Relaxed structures: Pnma NiGe(001) on Fm-3m Pt(100)

3 cells of NiGe(001) on 7 of Pt(100), with [1-10] along [01-3]; the film is strained by +2.8% and −3.5% in the plane and +0.6% along its normal. The learned potential PET-MAD placed the film on the substrate, for up to three pairs of terminations. DFT then relaxed up to 6 Å on each side of the interface, with the rest of the substrate held and the rest of the film rigid, and the same atoms of each slab alone.

The interface (24 Ge, 24 Ni and 42 Pt atoms), relaxed in r2SCAN+rVV10:
90
Lattice="2.7828 5.5655 0 -8.3482 2.7828 0 0 0 35.84" pbc="T T F"
Pt -4.173 1.393 7.003
Pt -1.391 1.393 7.003
Pt -6.956 4.176 7.003
Pt -4.173 4.176 7.003
Pt -1.391 4.176 7.003
Pt 1.392 4.176 7.003
Pt -4.173 6.959 7.003
Pt 0 0 8.916
Pt -5.566 2.783 8.916
Pt -2.783 2.783 8.916
Pt 0 2.783 8.916
Pt -5.566 5.565 8.916
Pt -2.783 5.565 8.916
Pt 0 5.565 8.916
Pt -4.175 1.392 10.877
Pt -1.392 1.391 10.877
Pt -6.958 4.174 10.877
Pt -4.175 4.174 10.877
Pt -1.392 4.174 10.877
Pt 1.39 4.174 10.877
Pt -4.175 6.957 10.877
Pt -5.561 2.783 12.812
Pt -2.778 2.776 12.824
Pt -0.009 2.78 12.818
Pt -5.559 5.561 12.824
Pt -2.783 5.553 12.822
Pt -0.008 5.575 12.811
Pt -5.565 8.343 12.812
Pt 1.348 4.177 14.735
Pt -1.365 1.398 14.788
Pt -6.963 4.148 14.773
Pt -4.152 4.146 14.794
Pt -1.402 4.165 14.803
Pt -1.414 6.941 14.783
Pt -4.147 6.964 14.769
Pt -5.598 5.599 16.606
Pt -0.058 5.531 16.742
Pt -8.308 2.802 16.807
Pt -2.692 2.794 16.775
Pt -5.616 2.724 16.89
Pt -0.013 2.693 16.998
Pt -2.849 5.502 16.981
Ge -4.005 1.46 18.302
Ge 1.329 4.324 18.298
Ge -5.493 4.444 18.667
Ni -1.322 1.17 18.816
Ni -4.676 6.714 18.822
Ni -3.181 3.857 19.035
Ni -0.679 5.104 19.528
Ni 0.91 2.564 19.711
Ni -5.477 2.47 19.787
Ge -7.834 3.054 20.156
Ge -1.386 2.994 20.267
Ge -3.078 5.761 20.281
Ge 0.628 6.128 21.12
Ge -5.834 6.172 21.175
Ge -3.994 3.358 21.279
Ni -6.406 3.934 21.834
Ni 0.128 3.903 21.841
Ni -1.691 6.667 21.886
Ni -2.16 2.464 22.538
Ni -4.036 5.314 22.544
Ni 2.434 5.317 22.491
Ge 0.163 1.974 23.182
Ge -1.687 4.726 23.181
Ge -3.564 7.555 23.159
Ge -3.631 1.635 24.119
Ge -5.486 4.418 24.119
Ge 1.007 4.418 24.119
Ni -1.289 1.085 24.773
Ni -3.144 3.868 24.773
Ni -4.999 6.65 24.773
Ni -5.442 2.491 25.441
Ni 1.051 2.491 25.441
Ni -0.805 5.273 25.441
Ge -7.781 3.037 26.046
Ge -1.288 3.037 26.046
Ge -3.143 5.819 26.046
Ge -4.019 3.352 27.091
Ge -5.874 6.135 27.091
Ge 0.619 6.135 27.091
Ni -6.338 3.907 27.634
Ni 0.155 3.907 27.634
Ni -1.701 6.689 27.634
Ni -2.1 2.56 28.253
Ni -3.955 5.343 28.253
Ni 2.538 5.343 28.253
Ge 0.141 1.962 28.839
Ge -1.714 4.744 28.839
Ge -3.569 7.527 28.839

The strained slab of Pnma NiGe(001) alone (24 Ge and 24 Ni atoms), relaxed in r2SCAN+rVV10:
48
Lattice="2.7828 5.5655 0 -8.3482 2.7828 0 0 0 24" pbc="T T F"
Ge 1.434 4.491 6.705
Ge -5.731 4.347 6.766
Ge -3.641 1.579 6.94
Ni -1.353 1.119 7.448
Ni -3.469 3.858 7.452
Ni -4.855 6.381 7.523
Ni 0.867 2.667 8.029
Ni -0.52 5.097 7.988
Ni -5.494 2.473 8.125
Ge -7.757 3.034 8.451
Ge -2.857 5.755 8.516
Ge -1.456 3.085 8.614
Ge -5.901 6.141 9.611
Ge -4.078 3.376 9.688
Ge 0.694 6.115 9.651
Ni -6.431 3.925 10.227
Ni 0.113 3.883 10.261
Ni -1.657 6.662 10.271
Ni -2.19 2.512 10.926
Ni -4.044 5.324 10.944
Ni 2.5 5.268 10.949
Ge 0.147 1.962 11.577
Ge -1.694 4.742 11.582
Ge -3.53 7.546 11.55
Ge -3.627 1.635 12.522
Ge -5.482 4.417 12.522
Ge 1.011 4.417 12.522
Ni -1.285 1.084 13.175
Ni -3.14 3.867 13.175
Ni -4.995 6.649 13.175
Ni -5.439 2.49 13.843
Ni 1.054 2.49 13.843
Ni -0.801 5.273 13.843
Ge -7.777 3.036 14.449
Ge -1.284 3.036 14.449
Ge -3.139 5.818 14.449
Ge -4.015 3.351 15.494
Ge -5.87 6.134 15.494
Ge 0.623 6.134 15.494
Ni -6.335 3.906 16.036
Ni 0.158 3.906 16.036
Ni -1.697 6.688 16.036
Ni -2.096 2.559 16.655
Ni -3.951 5.342 16.655
Ni 2.542 5.342 16.655
Ge 0.145 1.961 17.242
Ge -1.71 4.744 17.242
Ge -3.566 7.526 17.242
